Relaxed structures: FrLuS2

In FrLuS2, every Lu atom was replaced by Y or La. Each began in the structure of FrLuS2, and the atoms and the lattice relaxed within its symmetry.

FrLuS2 (P63/mmc), relaxed in SCAN+rVV10 (VASP):
{"group": "P6_3/mmc", "cell": {"a": 3.984, "c": 16.194}, "sites": [["Fr", "2c", "1/3", "2/3", 0.25], ["Lu", "2a", 0, 0, 0], ["S", "4f", "1/3", "2/3", 0.588]]}

FrYS2 (P63/mmc), relaxed in PBEsol (our DFT code):
{"group": "P6_3/mmc", "cell": {"a": 4.05, "c": 16.115}, "sites": [["Fr", "2c", "1/3", "2/3", 0.25], ["S", "4f", "1/3", "2/3", 0.59], ["Y", "2a", 0, 0, 0]]}

FrYS2 (P63/mmc), relaxed in SCAN+rVV10 (VASP):
{"group": "P6_3/mmc", "cell": {"a": 4.078, "c": 16.292}, "sites": [["Fr", "2c", "1/3", "2/3", 0.25], ["S", "4f", "1/3", "2/3", 0.5895], ["Y", "2a", 0, 0, 0]]}

FrLaS2 (P63/mmc), relaxed in PBEsol (our DFT code):
{"group": "P6_3/mmc", "cell": {"a": 4.294, "c": 16.127}, "sites": [["Fr", "2c", "1/3", "2/3", 0.25], ["La", "2a", 0, 0, 0], ["S", "4f", "1/3", "2/3", 0.5923]]}

FrLaS2 (P63/mmc), relaxed in SCAN+rVV10 (VASP):
{"group": "P6_3/mmc", "cell": {"a": 4.318, "c": 16.327}, "sites": [["Fr", "2c", "1/3", "2/3", 0.25], ["La", "2a", 0, 0, 0], ["S", "4f", "1/3", "2/3", 0.5927]]}

FrLaS2 (P63/mmc), held on the lattice of FrLuS2, relaxed in r2SCAN (our DFT code):
{"group": "P6_3/mmc", "cell": {"a": 4.019, "c": 16.35}, "sites": [["Fr", "2c", "1/3", "2/3", 0.25], ["La", "2a", 0, 0, 0], ["S", "4f", "1/3", "2/3", 0.5983]]}

FrLaS2 (P63/mmc), held on the lattice of FrLuS2, relaxed in PBEsol (our DFT code):
{"group": "P6_3/mmc", "cell": {"a": 3.968, "c": 16.075}, "sites": [["Fr", "2c", "1/3", "2/3", 0.25], ["La", "2a", 0, 0, 0], ["S", "4f", "1/3", "2/3", 0.5992]]}

FrLaS2 (P63/mmc), held on the lattice of FrLuS2, relaxed in SCAN+rVV10 (VASP):
{"group": "P6_3/mmc", "cell": {"a": 3.983, "c": 16.189}, "sites": [["Fr", "2c", "1/3", "2/3", 0.25], ["La", "2a", 0, 0, 0], ["S", "4f", "1/3", "2/3", 0.5993]]}
